Relaxed structures from a DFT study of C on Si's site next to interstitial O in SiO2 (P3221)

They can include metastable forms and reference structures, such as a clean host or a free molecule. Learned potentials proposed many of the starting structures, and made any amorphous part.

A periodic cell (CO193Si95, charge +1, net moment 1 μB), relaxed in r2SCAN:
289
Lattice="-12.2978 4.2601 -10.8319 2.4596 12.7802 -10.8319 2.4596 -4.2601 -16.2478" pbc="T T T"
O -6.023 11.669 -34.928
Si -3.626 10.793 -32.508
O -2.171 11.007 -31.853
O -7.124 11.104 -31.857
O -4.661 10.312 -31.363
Si -8.534 6.255 -30.677
Si -1.145 10.485 -30.72
Si -6.112 10.562 -30.711
O -1.681 9.116 -30.055
O -6.65 9.178 -30.087
O -9.079 4.874 -30.046
O -3.536 7.335 -29.544
O -8.458 7.361 -29.504
O -6.038 11.673 -29.539
Si -7.532 8.53 -28.897
Si -2.636 8.506 -28.904
Si -5.086 12.802 -28.895
O -5.981 5.424 -28.266
O -3.62 9.643 -28.309
O 1.396 9.659 -28.258
O -8.49 9.648 -28.237
O -6.55 7.939 -27.757
O -9.116 3.616 -27.723
O -1.719 7.921 -27.704
O -9.081 12.136 -27.664
O -4.174 12.156 -27.727
Si -8.565 2.253 -27.065
Si -6.046 6.549 -27.11
Si -1.168 6.535 -27.087
Si -8.539 10.744 -27.053
Si -3.659 10.749 -27.133
O -2.164 10.941 -26.551
O -4.588 6.772 -26.458
O -7.104 2.518 -26.437
O -9.537 6.759 -26.445
O 0.294 6.789 -26.448
O -7.069 10.982 -26.445
O -9.557 1.754 -25.879
O -2.145 6.006 -25.913
O -7.054 6.066 -25.946
O 2.76 6.075 -25.881
O 0.295 10.239 -25.932
O -4.609 10.265 -25.919
O -7.06 14.548 -25.912
Si -1.193 10.47 -25.365
Si -6.083 2.009 -25.292
Si -3.613 6.239 -25.287
Si -8.51 6.275 -25.294
Si 1.283 6.29 -25.277
Si -6.071 10.495 -25.272
Si -8.522 14.771 -25.264
O -6.595 0.615 -24.664
O -8.992 4.873 -24.659
O -4.152 4.859 -24.655
O 0.775 4.915 -24.616
O -6.576 9.117 -24.613
O -1.69 9.125 -24.633
O -9.057 13.391 -24.626
O -4.16 13.395 -24.612
O 3.194 9.235 -24.503
O -1.17 11.654 -24.249
O -6.015 3.104 -24.104
O -1.071 3.112 -24.095
O -3.552 7.343 -24.104
O -8.461 7.377 -24.111
O 1.306 7.439 -24.115
O -6.03 11.626 -24.12
O -8.469 15.887 -24.099
Si -7.516 0.023 -23.478
Si -5.069 4.246 -23.471
Si -9.935 4.323 -23.471
Si -0.155 4.272 -23.457
Si -7.521 8.508 -23.45
Si -2.633 8.498 -23.474
Si -5.116 12.779 -23.467
Si 2.241 8.537 -23.432
O 3.826 5.491 -22.854
O 1.198 9.763 -22.889
O -3.522 1.122 -22.814
O -8.429 1.187 -22.828
O -6 5.389 -22.818
O -1.113 5.411 -22.831
O -3.578 9.647 -22.847
O -8.456 9.653 -22.807
O -6.059 13.916 -22.826
O -6.576 -0.594 -22.32
O -4.121 3.629 -22.316
O -9.01 3.687 -22.304
O 0.785 3.684 -22.281
O -6.591 7.884 -22.284
O -1.681 7.912 -22.3
O -9.043 12.163 -22.301
O -4.188 12.152 -22.299
O 3.078 7.952 -22.2
C 0.621 10.483 -22.008
Si -8.478 2.308 -21.669
Si -3.593 2.252 -21.663
Si -1.164 6.516 -21.658
Si -8.525 10.782 -21.652
Si -3.673 10.761 -21.685
Si -6.078 15.045 -21.666
Si 1.311 2.299 -21.638
Si -6.062 6.5 -21.648
Si 3.718 6.552 -21.643
O -2.192 11.017 -21.069
O -7.035 2.545 -20.999
O -2.136 2.503 -21.022
O 2.778 2.528 -21.011
O -4.597 6.731 -21.012
O 0.304 6.745 -21.025
O -9.453 6.827 -21.026
O -7.062 11.02 -21.016
O -9.526 15.28 -21.011
O 0.169 9.959 -20.927
O -9.486 1.776 -20.506
O -4.589 1.756 -20.49
O 0.322 1.801 -20.462
O -7.043 6 -20.463
O -2.143 6.022 -20.477
O 2.751 5.977 -20.488
O -4.62 10.249 -20.489
O -9.525 10.311 -20.474
O -7.057 14.573 -20.47
Si -1.168 10.464 -19.975
Si -6.04 2.009 -19.839
Si -1.15 2.01 -19.841
Si 1.292 6.233 -19.848
Si -8.507 6.265 -19.843
Si -3.604 6.251 -19.834
Si -6.08 10.506 -19.841
Si -8.522 14.8 -19.838
Si -10.858 1.932 -19.712
O -1.627 9.114 -19.26
O -6.595 0.625 -19.222
O -1.657 0.615 -19.212
O -9.071 4.879 -19.231
O -4.095 4.875 -19.157
O 0.769 4.865 -19.184
O -6.606 9.125 -19.204
O 3.334 9.061 -19.167
O -9.032 13.417 -19.188
O -4.141 13.391 -19.228
O -0.798 11.582 -18.908
O -3.495 -1.177 -18.726
O 1.323 -1.133 -18.733
O -5.956 3.1 -18.652
O -1.122 3.122 -18.666
O -8.457 7.353 -18.651
O -3.537 7.401 -18.699
O 1.377 7.378 -18.708
O -5.998 11.623 -18.679
O -10.85 3.063 -18.583
Si -2.594 -0.02 -18.062
Si 2.269 -0.008 -18.064
Si -2.586 8.534 -18.07
Si -5.076 12.788 -18.053
Si -5.022 4.24 -17.994
Si -9.95 4.287 -18.014
Si -0.175 4.254 -18.019
Si -7.532 8.516 -18.027
Si 2.328 8.482 -18.026
Si -10.009 12.823 -18.046
O -3.489 9.725 -17.474
O 1.405 9.67 -17.452
O -3.542 1.109 -17.405
O 1.341 1.138 -17.407
O -8.475 1.185 -17.433
O -10.919 5.419 -17.406
O -5.97 5.378 -17.358
O -1.097 5.419 -17.393
O -8.474 9.67 -17.407
O -6.021 13.932 -17.424
O -1.677 -0.631 -16.876
O -6.587 7.9 -16.871
O -1.653 7.934 -16.902
O -9.116 12.172 -16.866
O -4.128 12.192 -16.886
O 0.826 12.151 -16.906
O -4.083 3.605 -16.834
O 0.733 3.622 -16.841
O -9 3.699 -16.848
Si -1.15 -2.018 -16.254
Si -3.604 10.799 -16.266
Si 1.329 10.765 -16.258
Si -3.597 2.196 -16.209
Si 1.293 2.24 -16.226
Si -8.518 2.282 -16.24
Si -10.986 6.543 -16.242
Si -6.063 6.521 -16.218
Si -1.138 6.552 -16.241
Si -8.555 10.791 -16.245
O 0.286 -1.762 -15.569
O -7.049 2.482 -15.616
O -9.521 6.777 -15.612
O -4.602 6.777 -15.586
O 0.334 6.8 -15.63
O -7.087 11.042 -15.623
O -2.151 11.03 -15.608
O 2.781 11 -15.608
O -2.154 2.345 -15.502
O -4.616 1.692 -15.059
O -7.069 6.024 -15.054
O -2.131 6.069 -15.063
O -9.534 10.268 -15.07
O -4.625 10.256 -15.14
O 0.307 10.261 -15.114
O 0.333 1.701 -15.034
O 2.769 5.986 -15.048
Si -6.079 10.501 -14.481
Si -1.145 10.51 -14.454
Si 1.3 -2.207 -14.396
Si -6.074 1.981 -14.434
Si -8.538 6.266 -14.434
Si -3.599 6.273 -14.425
Si 1.3 6.266 -14.446
Si -1.107 1.919 -14.349
O 0.718 4.886 -13.854
O -6.608 9.114 -13.854
O -9.083 4.887 -13.801
O -4.106 4.873 -13.803
O -1.676 9.127 -13.818
O -1.549 0.524 -13.611
O 1.388 -1.066 -13.259
O -5.995 3.117 -13.291
O -8.483 7.377 -13.262
O 1.371 7.368 -13.266
O -1.06 11.617 -13.28
O -1.052 3.065 -13.213
O -3.551 7.378 -13.248
Si -2.682 -0.093 -12.661
Si -7.523 8.523 -12.658
Si -5.045 4.248 -12.646
Si -10.001 4.261 -12.628
Si -0.149 4.278 -12.638
Si -2.607 8.532 -12.636
Si 2.309 8.515 -12.625
Si -0.127 12.768 -12.645
O 1.472 1.265 -12.034
O -10.954 5.382 -11.968
O -5.965 5.388 -11.979
O -1.108 5.408 -12.001
O -3.538 9.695 -12.017
O 1.367 9.651 -11.968
O -3.508 1.038 -11.908
O -4.101 3.583 -11.513
O -9.047 3.652 -11.475
O 0.86 3.749 -11.492
O -6.569 7.909 -11.508
O -1.673 7.924 -11.466
O 0.8 12.167 -11.466
O -2.026 -1.048 -11.401
Si 1.39 2.368 -10.853
Si -3.59 2.235 -10.808
Si -6.059 6.532 -10.841
Si -1.154 6.532 -10.837
Si 1.312 10.784 -10.818
O 0.57 -0.636 -10.426
O -7.053 2.47 -10.237
O -2.126 2.486 -10.194
O -4.61 6.784 -10.179
O 0.312 6.767 -10.21
O 0.243 -1.867 -10.01
O 0.376 1.908 -9.682
O -7.085 6.045 -9.692
O -2.148 6.03 -9.665
O -4.598 1.755 -9.645
Si -6.078 1.993 -9.041
Si -1.084 2.072 -9.031
Si -3.608 6.266 -9.023
Si 1.305 6.301 -9.024
O -1.512 0.663 -8.378
O -4.137 4.874 -8.402
O 0.796 4.927 -8.356
O -6.035 3.127 -7.893
O -1.092 3.187 -7.869
O 1.339 7.448 -7.883
Si -2.487 -0.007 -7.288
Si -5.067 4.241 -7.242
Si -0.147 4.31 -7.202
O -3.524 1.06 -6.664
O -1.091 5.443 -6.556
O -4.126 3.568 -6.116
O 0.779 3.664 -6.046
Si -3.613 2.178 -5.483
O -2.16 2.42 -4.827
O -4.631 1.682 -4.328
O 0.316 1.776 -4.243
Si -1.16 1.987 -3.633
O -1.651 0.598 -2.977

A periodic cell (CO193Si95), relaxed in r2SCAN:
289
Lattice="-12.2978 4.2601 -10.8319 2.4596 12.7802 -10.8319 2.4596 -4.2601 -16.2478" pbc="T T T"
O -5.625 11.668 -34.884
Si -3.65 10.895 -32.648
O -2.22 11.117 -31.923
O -7.177 11.088 -31.804
O -4.69 10.451 -31.497
Si -8.523 6.255 -30.694
Si -6.099 10.588 -30.725
Si -1.242 10.573 -30.749
O -6.546 9.177 -30.07
O -1.773 9.186 -30.116
O -9.04 4.885 -30.017
O -8.431 7.405 -29.563
O -3.572 7.375 -29.526
O -5.998 11.662 -29.525
Si -7.495 8.548 -28.915
Si -2.632 8.532 -28.911
Si -5.058 12.795 -28.875
O -8.445 9.677 -28.258
O -6 5.406 -28.246
O -3.56 9.664 -28.238
O 1.385 9.659 -28.229
O -1.656 7.909 -27.778
O -8.982 3.629 -27.693
O -6.578 7.915 -27.743
O -9.059 12.167 -27.71
O -4.145 12.168 -27.7
Si -8.537 2.212 -27.051
Si -6.07 6.532 -27.089
Si -1.161 6.528 -27.098
Si -8.533 10.78 -27.078
Si -3.623 10.779 -27.07
O 0.308 6.744 -26.467
O -9.528 6.747 -26.435
O -4.615 6.771 -26.44
O -7.077 11.013 -26.427
O -2.165 11.025 -26.429
O -7.106 2.339 -26.319
O -9.615 1.72 -25.964
O -7.069 6.025 -25.923
O -2.16 6.053 -25.918
O 2.778 6.062 -25.865
O 0.278 10.248 -25.91
O -4.617 10.262 -25.907
O -7.077 14.541 -25.921
Si -8.529 6.236 -25.276
Si -3.627 6.249 -25.274
Si 1.291 6.273 -25.273
Si -6.077 10.5 -25.267
Si -1.173 10.51 -25.262
Si -8.532 14.775 -25.269
Si -6.023 1.827 -25.238
O -6.36 0.285 -24.709
O -4.16 4.85 -24.666
O -4.117 13.363 -24.678
O -9.036 4.845 -24.634
O 0.782 4.883 -24.629
O -6.597 9.111 -24.634
O -1.716 9.127 -24.635
O 3.184 9.132 -24.633
O -9.048 13.392 -24.625
O -5.902 2.949 -24.081
O -1.09 3.122 -24.105
O -3.57 7.347 -24.087
O -8.48 7.351 -24.109
O 1.29 7.403 -24.116
O -6 11.616 -24.101
O -1.087 11.625 -24.094
O -8.454 15.881 -24.093
C -7.21 -0.117 -23.694
O -7.928 1.076 -23.485
Si -9.967 4.229 -23.464
Si -5.052 4.189 -23.486
Si -0.154 4.268 -23.462
Si -7.527 8.481 -23.471
Si -2.64 8.508 -23.463
Si 2.24 8.534 -23.467
Si -5.046 12.768 -23.497
O -5.958 13.949 -22.894
O -3.532 1.142 -22.84
O -6.028 5.308 -22.845
O -1.094 5.415 -22.827
O 3.828 5.423 -22.812
O -8.452 9.627 -22.819
O -3.572 9.659 -22.824
O 1.333 9.704 -22.827
O -6.513 -0.475 -22.558
O -8.834 0.902 -22.367
O -9.024 3.596 -22.312
O -4.083 3.651 -22.31
O 0.773 3.658 -22.285
O -6.596 7.83 -22.324
O -1.699 7.91 -22.295
O 3.135 7.898 -22.287
O -9.011 12.138 -22.306
O -4.122 12.168 -22.314
Si -3.591 2.256 -21.67
Si 1.296 2.27 -21.651
Si -6.088 6.439 -21.686
Si -1.169 6.528 -21.659
Si -8.505 10.752 -21.664
Si -3.603 10.785 -21.666
Si -6.018 15.046 -21.713
Si 3.698 6.534 -21.647
Si 1.299 10.808 -21.649
Si -8.593 2.286 -21.485
O -7.076 2.487 -21.002
O -2.134 2.482 -21.022
O 2.769 2.483 -21.03
O -4.633 6.7 -21.043
O -9.525 6.772 -21.02
O 0.281 6.78 -21.006
O -7.043 10.993 -21.031
O -2.134 11.021 -21.043
O -9.508 15.393 -20.871
O -7.039 14.498 -20.59
O -2.233 -2.469 -20.532
O -4.602 1.767 -20.508
O 0.319 1.767 -20.466
O -7.092 5.949 -20.514
O -2.162 6.021 -20.49
O 2.714 5.985 -20.493
O -9.512 10.266 -20.498
O -4.583 10.294 -20.478
O 0.319 10.304 -20.467
O -9.545 1.956 -20.236
Si -8.538 6.234 -19.858
Si -3.626 6.26 -19.861
Si -6.051 10.513 -19.852
Si -1.154 10.537 -19.852
Si -6.052 1.997 -19.849
Si -1.152 1.982 -19.842
Si 1.268 6.251 -19.841
Si -8.401 14.849 -19.819
O -6.563 0.612 -19.203
O -1.675 0.59 -19.219
O -9.117 4.865 -19.226
O -4.124 4.881 -19.194
O 0.735 4.865 -19.216
O -6.57 9.126 -19.216
O -1.678 9.155 -19.212
O 3.182 9.184 -19.177
O -4.11 13.38 -19.235
O -8.968 13.517 -19.116
O -3.619 -1.107 -18.734
O -5.991 3.115 -18.684
O -1.113 3.092 -18.665
O -8.431 7.348 -18.692
O -3.573 7.409 -18.722
O 1.356 7.36 -18.668
O -6.007 11.641 -18.694
O -1.102 11.664 -18.694
O 1.41 -1.172 -18.638
Si -2.65 -0.001 -18.071
Si -7.516 8.514 -18.057
Si -2.624 8.534 -18.058
Si -5.067 12.794 -18.071
Si 2.351 -0.02 -18.013
Si -0.172 4.24 -18.036
Si -10.045 4.296 -18.026
Si -5.068 4.268 -18.039
Si 2.272 8.516 -18.02
Si -9.955 12.833 -18.036
O -6.006 13.975 -17.495
O 1.389 1.105 -17.376
O -8.448 1.168 -17.412
O -3.558 1.175 -17.443
O -6.016 5.412 -17.412
O -1.092 5.388 -17.38
O -10.916 5.49 -17.396
O 1.323 9.64 -17.363
O -8.464 9.664 -17.439
O -3.54 9.689 -17.403
O -1.753 -0.642 -16.892
O 0.786 3.62 -16.892
O -9.09 3.655 -16.889
O -4.136 3.666 -16.865
O -6.586 7.918 -16.876
O -1.696 7.894 -16.899
O -9.059 12.162 -16.87
O -4.16 12.188 -16.877
O 0.772 12.16 -16.878
Si -3.61 2.269 -16.256
Si -8.535 10.767 -16.257
Si -1.19 -2.003 -16.239
Si 1.309 2.244 -16.236
Si -8.538 2.281 -16.247
Si -6.073 6.527 -16.243
Si -1.155 6.528 -16.237
Si -11.001 6.584 -16.216
Si -3.618 10.807 -16.237
Si 1.287 10.782 -16.221
O 0.248 -1.716 -15.573
O -7.081 2.527 -15.596
O -2.147 2.49 -15.617
O -9.542 6.825 -15.574
O -4.611 6.75 -15.602
O 0.303 6.792 -15.596
O -7.075 10.996 -15.613
O 2.753 11.018 -15.59
O -2.164 11.061 -15.582
O -4.612 1.755 -15.099
O 0.31 1.755 -15.064
O -7.082 6.031 -15.085
O -2.144 6.031 -15.062
O 2.756 6.027 -15.081
O -9.532 10.248 -15.097
O -4.613 10.29 -15.072
O 0.292 10.296 -15.045
Si -6.069 1.989 -14.454
Si 1.26 -2.268 -14.441
Si -1.156 1.995 -14.44
Si -3.612 6.245 -14.436
Si -8.537 6.274 -14.436
Si 1.303 6.288 -14.428
Si -6.078 10.509 -14.438
Si -1.173 10.532 -14.417
O -1.68 0.61 -13.803
O -4.118 4.842 -13.822
O -9.07 4.876 -13.837
O 0.775 4.902 -13.794
O -6.585 9.121 -13.79
O -1.714 9.14 -13.809
O 1.381 -1.167 -13.265
O -5.99 3.086 -13.267
O -1.094 3.121 -13.283
O -3.559 7.351 -13.258
O 1.373 7.407 -13.258
O -8.456 7.357 -13.24
O -1.083 11.622 -13.227
Si -2.617 0.003 -12.634
Si -5.054 4.245 -12.648
Si -9.972 4.256 -12.649
Si -0.153 4.261 -12.637
Si -7.521 8.513 -12.619
Si -2.628 8.51 -12.634
Si 2.337 8.528 -12.605
Si -0.134 12.768 -12.603
O 1.405 1.118 -11.983
O -3.55 1.161 -12.011
O -10.912 5.39 -12
O -5.979 5.418 -12.045
O -1.09 5.397 -11.98
O -3.576 9.644 -11.992
O 1.476 9.692 -11.895
O 0.788 3.627 -11.486
O -9.003 3.658 -11.5
O -4.13 3.653 -11.461
O -1.669 7.908 -11.48
O -1.686 -0.586 -11.449
O -6.602 7.896 -11.442
O 0.817 12.179 -11.436
Si -3.595 2.267 -10.833
Si 1.319 2.252 -10.834
Si -6.06 6.498 -10.846
Si -1.142 6.53 -10.83
Si 1.362 10.826 -10.745
O 0.306 -1.738 -10.181
O -7.026 2.488 -10.216
O -2.131 2.504 -10.2
O -4.608 6.753 -10.193
O 0.326 6.768 -10.205
O -4.576 1.751 -9.659
O 0.319 1.754 -9.665
O -7.053 5.919 -9.712
O -2.136 6.042 -9.653
Si -6.043 1.988 -9.034
Si -1.138 2.009 -9.023
Si -3.603 6.265 -9.024
Si 1.331 6.291 -9.031
Si 1.222 -2.18 -8.924
O -1.67 0.635 -8.369
O -4.118 4.873 -8.395
O 0.796 4.933 -8.348
O -5.976 3.099 -7.861
O -1.061 3.138 -7.869
O 1.429 7.456 -7.919
O 1.203 -1.056 -7.762
Si -2.611 0.014 -7.21
Si -5.05 4.258 -7.228
Si -0.157 4.298 -7.209
O -3.537 1.16 -6.56
O -1.126 5.426 -6.584
O -4.107 3.666 -6.057
O 0.758 3.706 -6.014
Si -3.628 2.277 -5.396
O -2.19 2.504 -4.705
O 0.296 1.779 -4.24
Si -1.156 1.993 -3.573
O -1.666 0.595 -2.949
